Relaxed structures from a DFT study of the etch step (*O)3SiF + HF(g) + NH3(g) → (*O)2SiF2 + *OH + NH3(g) (HF breaking the Si-O back bond, with NH3 as the proton's relay) on amorphous SiO2 with 4.1 OH per nm²

They can include metastable forms and reference structures, such as a clean host or a free molecule. Learned potentials proposed many of the starting structures, and made any amorphous part.

A slab (F2H15NO59Si29), relaxed in r2SCAN+rVV10 with the first 34 atoms held:
106
Lattice="12.0481 0 0 -0.1842 12.0409 0 0 0 25" pbc="T T F"
H 6.495 8.504 6
H 1.397 2.37 6.221
H 5.891 4.253 6.189
H 11.44 11.547 6.235
O 0.269 11.591 6.618
O 0.771 2.226 6.933
O 8.161 3.645 7.092
H 10.633 4.226 7.212
Si 6.606 3.958 7.436
Si 6.571 8.685 7.449
Si 0.771 0.764 7.654
O 7.192 10.182 7.744
H 2.94 4.14 7.884
Si 9.444 3.98 8.027
O 5.941 2.668 8.148
O 7.549 7.546 8.092
O 5.076 8.57 8.086
O 2.237 0.405 8.21
O 6.488 5.182 8.481
O 9.145 0.083 8.704
O 11.695 0.874 8.784
O 9.067 5.368 8.81
O 3.884 10.753 8.875
O 9.703 2.679 8.951
Si 7.654 6.183 8.968
Si 7.948 10.878 9.001
Si 3.326 0.06 9.347
Si 10.2 1.178 9.301
Si 4.285 9.267 9.312
O 8.806 9.659 9.647
O 2.968 8.441 9.835
O 6.863 11.426 10.101
O 5.329 9.28 10.562
O 2.308 11.819 10.685
Si 3.014 4.295 9.331
O 3.015 5.892 9.455
O 4.471 1.165 9.66
Si 5.365 2.515 9.666
O 4.384 3.747 9.988
O 1.81 3.599 10.168
O 7.327 6.419 10.537
Si 2.855 7.018 10.57
O 6.532 2.627 10.799
O 10.348 1.092 10.902
Si 9.208 9.481 11.216
O 1.414 6.771 11.28
O 10.687 10.015 11.513
O 11.738 3.256 11.565
O 4.141 7.025 11.572
Si 1.303 3.303 11.68
O 9.014 7.963 11.712
Si 7.112 11.488 11.704
O 9.046 3.179 11.773
Si 10.451 2.349 11.929
Si 4.968 8.398 11.911
O 7.957 0.864 12.036
Si 7.611 2.438 11.998
Si 7.668 7.087 11.961
O 8.182 10.359 12.102
Si 2.026 0.277 12.15
O 1.983 1.92 12.236
O 0.351 11.788 12.387
O 6.417 7.994 12.487
O 1.696 4.564 12.666
Si 1.182 6.118 12.75
O 5.872 11.309 12.727
Si 11.421 10.599 12.834
O 3.986 9.24 12.866
O 7.953 6.05 13.164
O 2.832 11.619 13.226
O 11.711 6.136 13.348
O 10.702 1.825 13.419
O 0.218 9.323 13.373
O 7.104 2.772 13.5
O 1.955 7.179 13.717
O 10.36 11.248 13.89
Si 3.383 10.277 13.958
Si 1.175 8.472 14.368
Si 5.962 11.271 14.375
Si 10.289 0.716 14.53
H 3.331 2.663 14.566
H 8.051 10.481 14.598
Si 8.248 6.452 14.721
O 8.712 0.967 14.812
Si 11.21 6.639 14.821
O 9.709 7.182 14.765
O 6.187 0.745 14.921
Si 7.359 1.869 14.856
O 2.295 9.501 14.877
O 7.15 10.287 14.885
O 4.585 10.676 14.945
H 7.045 8.323 15.157
H 4.291 1.564 15.317
F 1.536 0.504 15.442
H 2.356 1.207 15.435
N 3.406 2.065 15.383
O 7.12 7.381 15.372
O 0.156 7.769 15.427
O 8.361 5.079 15.596
F 11.23 5.383 15.793
H 0.001 0.781 15.867
O 11.074 0.911 15.902
H 9.207 4.932 16.032
H 7.472 3.707 16.058
H 3.457 2.664 16.2
O 7.173 2.783 16.153

A slab (F2H15NO59Si29), relaxed in r2SCAN+rVV10 with the first 34 atoms held:
106
Lattice="12.0481 0 0 -0.1842 12.0409 0 0 0 25" pbc="T T F"
H 6.495 8.504 6
H 1.397 2.37 6.221
H 5.891 4.253 6.189
H 11.44 11.547 6.235
O 0.269 11.591 6.618
O 0.771 2.226 6.933
O 8.161 3.645 7.092
H 10.633 4.226 7.212
Si 6.606 3.958 7.436
Si 6.571 8.685 7.449
Si 0.771 0.764 7.654
O 7.192 10.182 7.744
H 2.94 4.14 7.884
Si 9.444 3.98 8.027
O 5.941 2.668 8.148
O 7.549 7.546 8.092
O 5.076 8.57 8.086
O 2.237 0.405 8.21
O 6.488 5.182 8.481
O 9.145 0.083 8.704
O 11.695 0.874 8.784
O 9.067 5.368 8.81
O 3.884 10.753 8.875
O 9.703 2.679 8.951
Si 7.654 6.183 8.968
Si 7.948 10.878 9.001
Si 3.326 0.06 9.347
Si 10.2 1.178 9.301
Si 4.285 9.267 9.312
O 8.806 9.659 9.647
O 2.968 8.441 9.835
O 6.863 11.426 10.101
O 5.329 9.28 10.562
O 2.308 11.819 10.685
Si 3.015 4.307 9.332
O 3.013 5.902 9.463
O 4.47 1.167 9.663
Si 5.369 2.517 9.672
O 4.378 3.745 9.988
O 1.799 3.638 10.181
O 7.331 6.433 10.534
Si 2.859 7.025 10.584
O 6.532 2.639 10.811
O 10.347 1.084 10.899
Si 9.21 9.477 11.209
O 1.425 6.771 11.315
O 10.7 10.013 11.451
O 11.724 3.256 11.584
O 4.144 7.031 11.584
Si 1.288 3.32 11.681
O 9.02 7.967 11.719
Si 7.113 11.482 11.705
O 9.05 3.162 11.814
Si 10.449 2.326 11.941
Si 4.974 8.404 11.915
O 7.951 0.862 12.023
Si 7.602 2.434 12.023
Si 7.676 7.082 11.971
Si 2.027 0.299 12.138
O 8.203 10.37 12.101
O 1.971 1.939 12.232
O 0.342 11.827 12.359
O 6.42 7.994 12.495
O 1.642 4.565 12.715
O 5.881 11.284 12.73
Si 1.168 6.14 12.789
O 3.959 9.261 12.834
Si 11.456 10.586 12.757
O 7.975 6.026 13.145
O 0.33 9.337 13.217
O 2.79 11.655 13.264
O 10.752 1.743 13.406
O 11.705 6.172 13.406
O 7.108 2.748 13.529
O 1.953 7.181 13.771
Si 3.391 10.298 13.942
O 10.4 11.168 13.857
Si 1.186 8.527 14.33
Si 5.977 11.245 14.385
Si 10.269 0.623 14.476
H 0.954 3.619 14.623
H 8.032 10.365 14.55
Si 8.251 6.33 14.737
O 8.706 0.883 14.75
O 9.668 7.161 14.789
O 6.206 0.703 14.935
Si 7.365 1.826 14.874
Si 11.199 6.743 14.864
O 2.287 9.554 14.872
O 7.138 10.22 14.879
O 4.591 10.649 14.936
H 7.001 8.148 15.208
O 7.08 7.205 15.401
O 0.084 7.97 15.374
H 0.849 2.206 15.479
N 0.613 3.194 15.482
H 11.44 3.289 15.599
H 9.226 4.412 15.609
O 8.403 4.97 15.573
O 11.131 0.68 15.849
F 10.259 3.243 15.772
F 11.427 5.602 15.932
H 7.524 3.625 16.142
O 7.25 2.69 16.205
H 1.074 3.648 16.263
H 10.788 1.384 16.419

A slab (F2H15NO59Si29), relaxed in r2SCAN+rVV10 with the first 34 atoms held:
106
Lattice="12.0481 0 0 -0.1842 12.0409 0 0 0 25" pbc="T T F"
H 6.495 8.504 6
H 1.397 2.37 6.221
H 5.891 4.253 6.189
H 11.44 11.547 6.235
O 0.269 11.591 6.618
O 0.771 2.226 6.933
O 8.161 3.645 7.092
H 10.633 4.226 7.212
Si 6.606 3.958 7.436
Si 6.571 8.685 7.449
Si 0.771 0.764 7.654
O 7.192 10.182 7.744
H 2.94 4.14 7.884
Si 9.444 3.98 8.027
O 5.941 2.668 8.148
O 7.549 7.546 8.092
O 5.076 8.57 8.086
O 2.237 0.405 8.21
O 6.488 5.182 8.481
O 9.145 0.083 8.704
O 11.695 0.874 8.784
O 9.067 5.368 8.81
O 3.884 10.753 8.875
O 9.703 2.679 8.951
Si 7.654 6.183 8.968
Si 7.948 10.878 9.001
Si 3.326 0.06 9.347
Si 10.2 1.178 9.301
Si 4.285 9.267 9.312
O 8.806 9.659 9.647
O 2.968 8.441 9.835
O 6.863 11.426 10.101
O 5.329 9.28 10.562
O 2.308 11.819 10.685
Si 3.013 4.295 9.33
O 3.006 5.891 9.468
O 4.469 1.165 9.66
Si 5.365 2.515 9.668
O 4.381 3.746 9.987
O 1.801 3.597 10.153
O 7.326 6.41 10.542
Si 2.852 7.023 10.576
O 6.53 2.627 10.803
O 10.344 1.089 10.901
Si 9.206 9.472 11.21
O 1.408 6.795 11.29
O 11.721 3.277 11.546
O 10.699 9.982 11.489
O 4.131 7.035 11.585
Si 1.288 3.309 11.664
O 9.011 7.955 11.707
Si 7.112 11.474 11.716
O 9.04 3.173 11.782
Si 10.448 2.355 11.915
Si 4.959 8.411 11.914
Si 7.601 2.432 12.01
Si 7.658 7.093 11.963
Si 2.008 0.288 12.135
O 7.944 0.86 12.05
O 8.204 10.366 12.088
O 1.944 1.92 12.213
O 0.334 11.785 12.349
O 6.408 8.003 12.482
O 1.68 4.569 12.646
Si 1.181 6.116 12.748
Si 11.438 10.572 12.794
O 5.886 11.272 12.753
O 3.959 9.261 12.853
O 7.949 6.087 13.197
O 0.254 9.312 13.339
O 2.755 11.633 13.266
O 10.74 1.806 13.396
O 11.709 6.148 13.355
O 7.115 2.778 13.514
O 1.964 7.158 13.733
O 10.413 11.209 13.895
Si 3.381 10.3 13.955
Si 1.2 8.467 14.347
Si 5.982 11.27 14.411
Si 10.297 0.675 14.462
Si 8.212 6.575 14.732
O 8.774 1.017 14.826
Si 11.211 6.64 14.825
O 9.722 7.21 14.803
Si 7.382 1.874 14.867
O 2.291 9.512 14.885
O 7.176 10.298 14.872
O 4.562 10.713 14.942
O 6.246 0.737 14.953
H 7.122 8.553 15.066
O 7.15 7.606 15.319
O 0.152 7.804 15.419
O 8.228 5.229 15.66
H 7.728 10.501 15.684
O 11.254 0.769 15.781
F 11.278 5.412 15.823
H 7.458 3.753 15.983
O 7.293 2.809 16.16
H 11.156 1.552 16.327
H 8.737 5.31 16.471
H 11.207 9.332 16.516
H 11.354 10.973 16.674
F 8.55 10.664 16.934
H 9.603 10.379 16.991
N 10.913 10.139 17.058
H 11.236 10.013 18.009

A slab (F2H15NO59Si29), relaxed in r2SCAN+rVV10 with the first 34 atoms held:
106
Lattice="12.0481 0 0 -0.1842 12.0409 0 0 0 25" pbc="T T F"
H 6.495 8.504 6
H 1.397 2.37 6.221
H 5.891 4.253 6.189
H 11.44 11.547 6.235
O 0.269 11.591 6.618
O 0.771 2.226 6.933
O 8.161 3.645 7.092
H 10.633 4.226 7.212
Si 6.606 3.958 7.436
Si 6.571 8.685 7.449
Si 0.771 0.764 7.654
O 7.192 10.182 7.744
H 2.94 4.14 7.884
Si 9.444 3.98 8.027
O 5.941 2.668 8.148
O 7.549 7.546 8.092
O 5.076 8.57 8.086
O 2.237 0.405 8.21
O 6.488 5.182 8.481
O 9.145 0.083 8.704
O 11.695 0.874 8.784
O 9.067 5.368 8.81
O 3.884 10.753 8.875
O 9.703 2.679 8.951
Si 7.654 6.183 8.968
Si 7.948 10.878 9.001
Si 3.326 0.06 9.347
Si 10.2 1.178 9.301
Si 4.285 9.267 9.312
O 8.806 9.659 9.647
O 2.968 8.441 9.835
O 6.863 11.426 10.101
O 5.329 9.28 10.562
O 2.308 11.819 10.685
Si 3.014 4.294 9.33
O 3.012 5.891 9.459
O 4.471 1.164 9.66
Si 5.366 2.516 9.668
O 4.384 3.748 9.987
O 1.807 3.593 10.157
O 7.326 6.414 10.541
Si 2.852 7.02 10.571
O 6.534 2.629 10.801
O 10.352 1.092 10.901
Si 9.192 9.473 11.218
O 1.411 6.79 11.28
O 10.68 9.99 11.5
O 11.733 3.27 11.556
O 4.135 7.029 11.576
Si 1.3 3.309 11.672
O 8.994 7.961 11.726
Si 7.106 11.501 11.702
O 9.051 3.185 11.767
Si 10.454 2.357 11.917
Si 4.958 8.403 11.91
O 7.969 0.87 12.026
Si 7.615 2.444 12
Si 7.652 7.078 11.971
Si 2.01 0.282 12.142
O 8.173 10.366 12.104
O 1.955 1.915 12.219
O 0.331 11.788 12.364
O 6.405 7.999 12.49
O 1.69 4.573 12.644
Si 1.177 6.12 12.743
O 5.858 11.35 12.719
Si 11.434 10.571 12.804
O 3.972 9.259 12.854
O 7.922 6.054 13.192
O 11.701 6.158 13.319
O 0.251 9.319 13.347
O 2.76 11.618 13.269
O 10.717 1.814 13.407
O 7.138 2.778 13.507
O 1.956 7.165 13.727
O 10.373 11.204 13.88
Si 3.373 10.278 13.961
Si 1.176 8.457 14.368
Si 5.942 11.326 14.371
Si 10.296 0.675 14.473
H 8.02 10.517 14.453
Si 8.207 6.502 14.74
O 8.735 0.929 14.785
Si 11.209 6.601 14.816
O 9.711 7.157 14.774
O 7.155 10.335 14.843
O 6.212 0.775 14.944
Si 7.395 1.877 14.863
H 7.058 8.477 14.931
O 2.292 9.493 14.889
O 4.58 10.691 14.935
O 7.175 7.595 15.319
O 0.126 7.781 15.414
O 8.202 5.223 15.721
F 11.328 5.337 15.744
O 11.214 0.743 15.8
H 7.596 3.738 16.023
O 7.379 2.789 16.162
H 11.179 1.535 16.341
H 8.594 5.471 16.606
H 8.36 8.776 16.937
H 9.995 8.917 16.981
N 9.185 8.607 17.508
H 9.238 7.232 17.744
F 9.254 6.18 17.849
H 9.119 9.17 18.347

A slab (F2H12O59Si29), relaxed in r2SCAN+rVV10 with the first 34 atoms held:
102
Lattice="12.0481 0 0 -0.1842 12.0409 0 0 0 25" pbc="T T F"
H 6.495 8.504 6
H 1.397 2.37 6.221
H 5.891 4.253 6.189
H 11.44 11.547 6.235
O 0.269 11.591 6.618
O 0.771 2.226 6.933
O 8.161 3.645 7.092
H 10.633 4.226 7.212
Si 6.606 3.958 7.436
Si 6.571 8.685 7.449
Si 0.771 0.764 7.654
O 7.192 10.182 7.744
H 2.94 4.14 7.884
Si 9.444 3.98 8.027
O 5.941 2.668 8.148
O 7.549 7.546 8.092
O 5.076 8.57 8.086
O 2.237 0.405 8.21
O 6.488 5.182 8.481
O 9.145 0.083 8.704
O 11.695 0.874 8.784
O 9.067 5.368 8.81
O 3.884 10.753 8.875
O 9.703 2.679 8.951
Si 7.654 6.183 8.968
Si 7.948 10.878 9.001
Si 3.326 0.06 9.347
Si 10.2 1.178 9.301
Si 4.285 9.267 9.312
O 8.806 9.659 9.647
O 2.968 8.441 9.835
O 6.863 11.426 10.101
O 5.329 9.28 10.562
O 2.308 11.819 10.685
Si 3.001 4.285 9.337
O 2.917 5.873 9.524
O 4.463 1.173 9.66
Si 5.356 2.522 9.658
O 4.392 3.768 9.979
O 1.826 3.51 10.142
O 7.355 6.398 10.552
Si 2.843 7.037 10.611
O 6.54 2.624 10.77
O 10.358 1.06 10.893
Si 9.189 9.492 11.222
O 1.432 6.888 11.394
O 11.741 3.262 11.529
O 10.66 10.03 11.55
O 4.153 7.026 11.578
O 9.074 3.164 11.699
Si 1.308 3.28 11.663
O 9.036 7.968 11.684
Si 7.094 11.509 11.706
Si 10.472 2.337 11.887
Si 7.633 2.458 11.948
Si 5.001 8.385 11.909
Si 7.715 7.077 11.976
O 7.96 0.879 12.055
O 8.136 10.354 12.103
Si 2.001 0.24 12.155
O 1.902 1.873 12.239
O 6.437 7.958 12.492
O 0.376 11.657 12.487
O 1.721 4.568 12.601
O 5.837 11.403 12.721
Si 1.076 6.075 12.754
O 4.051 9.238 12.882
Si 11.359 10.534 12.918
O 11.53 5.832 13.015
O 8.077 6.105 13.212
O 2.833 11.625 13.229
O 10.777 1.747 13.344
O 7.152 2.88 13.438
O -0.017 9.219 13.572
Si 3.392 10.274 13.935
O 10.276 11.236 13.934
O 1.562 7.055 13.953
F 9.956 4.03 14.135
Si 10.858 5.299 14.377
Si 5.902 11.435 14.372
Si 10.295 0.726 14.484
H 8.01 10.627 14.55
Si 1.026 8.478 14.579
O 8.755 1.114 14.832
Si 7.387 1.99 14.779
Si 8.324 6.623 14.764
O 2.277 9.481 14.777
O 6.182 0.919 14.898
O 8.243 8.212 14.914
O 7.127 10.537 14.928
O 4.556 10.77 14.939
H 7.441 8.745 14.987
O 9.922 6.374 15.087
F -0.056 4.825 15.364
O 11.233 0.819 15.794
H 7.282 4.89 15.775
O 7.356 5.858 15.785
O 7.331 3.076 15.989
H 11.459 7.978 16.035
O 0.342 8.216 16.012
H 11.394 1.677 16.191
H 7.291 2.756 16.893
